Relaxed surfaces of Zn3In2S6 (R3)

Miller indices refer to the conventional cell with roughly a = 6.7 Å, c = 18.8 Å. A slab's termination, or an adsorbate's site, needn't be the most stable one. Unless it was free, the lattice is the bulk crystal's, which may come from another functional.

A (11-20) slab (8 In, 24 S and 12 Zn atoms), relaxed in r2SCAN+rVV10 with the first 16 atoms held:
44
Lattice="7.3996 0 0 1.4169 9.8496 0 0 0 27.9571" pbc="T T F"
In 2.649 1.609 12.819
S 4.795 2.912 12.819
In 8.059 4.895 12.819
S 2.785 6.186 12.819
S 8.077 9.4 12.819
S 6.303 6.283 13.823
S 4.494 9.262 13.826
Zn 6.454 1.557 13.867
Zn 2.361 8.295 13.872
Zn 4.41 4.923 14.044
S 0.989 2.85 14.134
S 5.776 1.261 16.146
S 3.669 4.476 16.146
In 7.057 6.534 16.146
S 1.803 7.837 16.146
In 5.068 9.82 16.146
S 6.561 6.05 6.997
Zn 4.943 5.147 8.018
In 7.424 6.439 9.235
S 2.014 7.83 9.41
S 5.908 1.184 9.469
S 3.633 4.324 9.506
In 5.44 9.729 10.112
S 2.026 1.212 10.465
Zn 5.43 3.239 10.542
S 7.541 4.265 10.501
Zn 3.437 6.412 10.543
S 5.565 7.428 10.677
Zn 1.493 9.716 10.692
S 7.368 4.313 17.138
Zn 3.49 6.486 17.214
S 1.95 1.287 17.331
Zn 5.224 3.296 17.307
Zn 1.418 9.833 17.335
S 5.42 7.778 17.474
In 1.213 4.587 19.173
S 8.022 9.299 19.432
S 2.947 6.177 19.488
S 4.792 2.899 19.551
In 2.891 1.31 19.689
Zn 6.609 1.619 19.959
Zn 2.57 8.396 20.08
S 1.025 2.764 20.747
S 4.412 9.178 20.979

A (11-20) slab (8 In, 24 S and 12 Zn atoms), relaxed in r2SCAN+rVV10 with the first 22 atoms held:
44
Lattice="7.3996 0 0 1.4169 9.8496 0 0 0 25.635" pbc="T T F"
S 5.776 1.261 10.497
S 3.669 4.476 10.497
In 7.057 6.534 10.497
S 1.803 7.837 10.497
In 5.068 9.82 10.497
S 1.894 1.358 11.501
Zn 5.353 3.37 11.55
S 7.485 4.337 11.504
Zn 3.463 6.482 11.545
Zn 1.418 9.847 11.722
S 5.397 7.774 11.812
In 2.649 1.609 13.823
S 4.795 2.912 13.823
In 8.059 4.895 13.823
S 2.785 6.186 13.823
S 8.077 9.4 13.823
S 6.303 6.283 14.828
S 4.494 9.262 14.831
Zn 6.454 1.557 14.872
Zn 2.361 8.295 14.877
Zn 4.41 4.923 15.048
S 0.989 2.85 15.138
S 8.119 9.344 7.01
S 0.574 2.719 7.151
S 4.706 2.898 7.16
S 2.945 6.255 7.161
In 2.69 1.703 7.515
In 0.954 5.059 7.542
Zn 6.169 1.307 8.119
S 6.336 6.248 8.16
Zn 2.265 8.308 8.175
S 4.451 9.274 8.181
Zn 4.426 4.876 8.373
S 5.722 1.271 17.137
S 3.637 4.425 17.145
S 1.781 7.836 17.141
In 3.514 0.036 17.22
In 7.083 6.383 17.214
Zn 3.648 6.583 17.712
Zn 0.249 0.23 17.792
Zn 5.627 3.541 17.765
S 5.41 7.767 18.448
S 1.981 1.298 18.535
S 7.505 4.405 18.461

A (01-12) slab (6 In, 18 S and 9 Zn atoms), relaxed in r2SCAN+rVV10 with the first 14 atoms held:
33
Lattice="6.6535 0 0 0 7.3996 0 0 0 29.0517" pbc="T T F"
S 4.642 5.397 12.032
S 3.327 1.803 12.095
Zn 1.053 2.361 12.553
S 1.007 4.494 13.519
S 0 0.677 13.658
Zn 4.552 1.418 14.105
In 3.327 5.068 14.078
S 3.327 7.193 15.368
S 4.331 3.311 15.466
Zn 1.049 0.471 15.664
In 0 4.066 15.716
S 1.315 2.406 16.957
S 0 6.212 17.02
Zn 4.38 6.77 17.478
S 0.168 5.825 7.508
Zn 4.668 5.451 8.112
S 4.067 0.239 8.653
S 3.349 3.771 8.714
In 6.525 0.356 9.195
Zn 1.239 4.586 9.213
S 0.07 2.68 10.272
Zn 4.446 3.404 10.713
S 0.948 6.267 10.865
In 3.237 7.051 10.878
S 4.26 1.484 18.528
S 3.373 5.246 18.831
In 6.623 2.031 19.019
Zn 1.077 5.702 19.095
S 0.854 0.233 20.44
In 3.307 0.186 20.423
S 0.174 4.036 20.408
Zn 4.877 5.09 20.682
S 4.397 6.565 22.25

A (10-10) slab (12 In, 36 S and 18 Zn atoms), relaxed in r2SCAN+rVV10 with the first 22 atoms held:
66
Lattice="6.6535 0 0 0 18.973 0 0 0 24.3" pbc="T T F"
S 4.334 2.324 11.011
Zn 4.375 6.325 11.091
In 0 3.105 11.19
S 0 5.591 11.19
S 4.642 8.649 11.192
S 0 11.784 11.19
Zn 4.552 12.649 11.188
In 0 15.748 11.19
S 0 18.259 11.19
Zn 4.38 0 11.292
S 4.331 14.973 11.368
S 1.007 8.649 12.932
Zn 1.049 12.649 13.012
Zn 1.225 0 13.109
In 3.327 3.099 13.111
S 3.327 5.61 13.111
In 3.327 9.43 13.111
S 3.327 11.916 13.111
S 1.315 14.973 13.113
S 3.327 18.108 13.111
Zn 1.053 6.325 13.213
S 1.005 2.324 13.289
S 3.976 2.452 7.059
S 4.4 14.976 7.083
S 0.027 0.093 7.174
S 0.095 5.29 7.187
S 4.389 8.482 7.199
S 0.107 11.943 7.306
In 6.322 2.715 7.484
Zn 4.489 0.381 7.711
Zn 4.813 6.204 7.819
Zn 4.746 12.943 7.752
In 6.4 9.666 7.854
Zn 1.181 5.947 9.107
S 1.017 15.013 9.085
In 3.418 15.703 9.134
Zn 1.067 0.114 9.197
S 1.366 2.458 9.326
S 3.378 5.386 9.299
In 3.277 9.336 9.289
S 3.323 11.856 9.273
S 3.291 18.215 9.3
S 1.052 8.376 9.365
Zn 1.062 12.723 9.385
S 4.303 15.088 14.507
In 6.559 15.851 14.935
S 6.631 11.906 15.004
Zn 4.437 12.809 15.024
S 6.648 18.314 15.035
Zn 4.288 18.901 15.033
S 0.048 5.501 15.09
Zn 4.534 6.282 15.108
S 4.393 2.284 15.197
S 4.331 8.652 15.202
In 0.06 9.312 15.161
Zn 1.366 6.71 16.516
Zn 1.314 12.917 16.514
In 2.609 3.276 16.61
Zn 1.482 0.031 16.702
In 3.153 15.477 16.668
S 3.294 5.557 16.983
S 3.456 17.92 17.042
S 3.47 12.938 17.142
S 0.694 15.074 17.129
S 1.168 8.797 17.187
S 0.967 1.967 17.647

A (10-11) slab (4 In, 12 S and 6 Zn atoms), relaxed in r2SCAN+rVV10 with the first 9 atoms held:
22
Lattice="6.6535 0 0 -3.3267 6.6096 0 0 0 24.4544" pbc="T T F"
In 0 2.965 10.619
S 4.331 2.276 11.014
Zn 4.552 -0.001 11.517
S 3.327 5.782 11.771
S 1.315 2.783 12.683
Zn 1.049 0.529 13.262
S 0 6.466 13.57
S 4.334 3.288 14.348
In 0 4.088 14.293
S 4.372 1.019 6.973
S 3.44 4.782 8.034
Zn 1.474 5.855 8.164
In 3.377 2.393 8.649
S 1.003 1.639 8.858
Zn -2.284 6.07 9.713
S 0 5.369 9.961
Zn 4.419 1.117 15.26
S -0.025 0.174 15.573
In 3.217 4.171 16.309
Zn 1.286 1.671 16.614
S 0.745 3.951 16.655
S 3.415 1.73 17.315
